Relaxed point defects in Ag2HgGeTe2Se2 (C2)

Each is one defect in a periodic cell, named by the atoms that it adds and removes. Nearby atoms may have rearranged, and its site needn't be the most stable one. Unless it was free, the lattice is the bulk crystal's, which may come from another functional.

Sb in place of one Ag atom (Ag11Ge6Hg6SbSe12Te12, charge +2), loosely relaxed in r2SCAN+rVV10:
48
Lattice="-4.1194 9.1623 -5.5226 4.1194 9.1623 5.5226 5.2597 0 -10.9606" pbc="T T T"
Ag 2.861 12.352 -12.752
Ag 2.652 6.528 -12.449
Te 0.836 10.45 -12.031
Hg 5.402 8.715 -10.718
Te 2.875 13.399 -10.16
Te 2.986 7.569 -9.97
Ag 0.972 9.559 -9.45
Se -0.91 7.73 -9.12
Se 5.61 16.461 -9.114
Se 5.861 4.72 -8.998
Se 5.861 10.779 -8.955
Ge 3.907 17.976 -8.285
Ge 3.916 5.857 -8.2
Ge 3.925 11.959 -8.234
Se 2.007 4.665 -7.412
Se 1.954 10.858 -7.443
Ag 0.046 6.448 -7.112
Ag 6.575 9.327 -6.953
Ag 0.112 12.771 -7.042
Te -1.802 10.509 -6.418
Te 4.856 13.623 -6.433
Te 4.803 7.349 -6.227
Hg 2.598 2.582 -5.673
Hg 2.713 9.055 -5.549
Hg 2.564 14.904 -5.545
Te 0.373 7.51 -4.6
Te 7.198 10.517 -4.58
Te 0.33 13.651 -4.475
Ag 5.354 12.566 -3.983
Ag 5.125 6.109 -3.742
Sb -1.817 9.247 -3.705
Se 2.977 4.587 -3.554
Se 3.378 10.811 -3.569
Ge 1.51 12.023 -2.794
Ge 1.292 17.991 -2.749
Ge 1.231 5.864 -2.596
Se -0.691 4.706 -1.857
Se 6.11 7.69 -1.947
Se -0.284 10.771 -1.868
Ag 4.312 9.578 -1.506
Te 2.356 7.53 -0.933
Te 2.342 13.593 -0.88
Hg -0.19 14.589 -0.389
Hg 0.051 2.803 0.02
Te 4.469 10.553 1.032
Ag 2.47 6.578 1.605
Ag 2.541 12.546 1.639
Se 3.502 7.725 3.661
